Tetragonal LiCu4PBi2 from first principles

This crystal was derived from LiCu4PAs2 (P4/mmm; itself a randomly generated crystal) by replacing As by Bi.

How was it computed?
Structure relaxed by PBEsol in the program VASP. Relaxed separately: the machine-learned potential PET-MAD-S 1.6.

Computing times, on virtual CPUs of a shared server
Method | k-points | One run
PBEsol (VASP) | 9×9×4 | 4.3 min on 1 CPU
revTPSS (VASP) | 9×9×4 | 5.1 min on 6 CPUs
PET-MAD-S 1.6 | n/a | under 1 s on 1 CPU
One run is the wall time to compute the 8-atom cell from scratch, at fixed geometry with those k-points, plus any analysis of its bands, orbitals and charges, which differs between methods.

The cell's proportions changed by 24% as it relaxed. A machine-learned potential finds that this structure, once disturbed, distorts and gains at least 81 meV per atom. The density of states is a broadened average over interpolated bands, and can be 20% or more from the value at the Fermi level itself. The formation energy's elemental references include orthorhombic P.

Where are the atoms?
The crystal is tetragonal (P4/mmm). Its primitive cell in fractional coordinates:
a, b, c = 3.61, 3.61, 12.541 Å; α, β, γ = 90°, 90°, 90°
Li 0.5 0.5 0.5
P 0 0 0
Cu 0 0.5 0.1146
Cu 0.5 0 0.1146
Cu 0 0.5 0.8854
Cu 0.5 0 0.8854
Bi 0.5 0.5 0.2825
Bi 0.5 0.5 0.7175

What does the calculation predict?
Formation energy (eV/atom): PBEsol gives 0.027, PET-MAD-S 1.6 gives 0.022
Volume per atom (Å³): PBEsol gives 20.43, PET-MAD-S 1.6 gives 21.07
Density of states at E_F (states/eV per atom): PBEsol gives 0.31

It has no band gap in PBEsol, and the states at the Fermi level are mainly Cu d and Bi p.

What is known of its stability?
At 0 K, PET-MAD-S 1.6 finds it unstable against strain. In PBEsol it is unstable against its elements.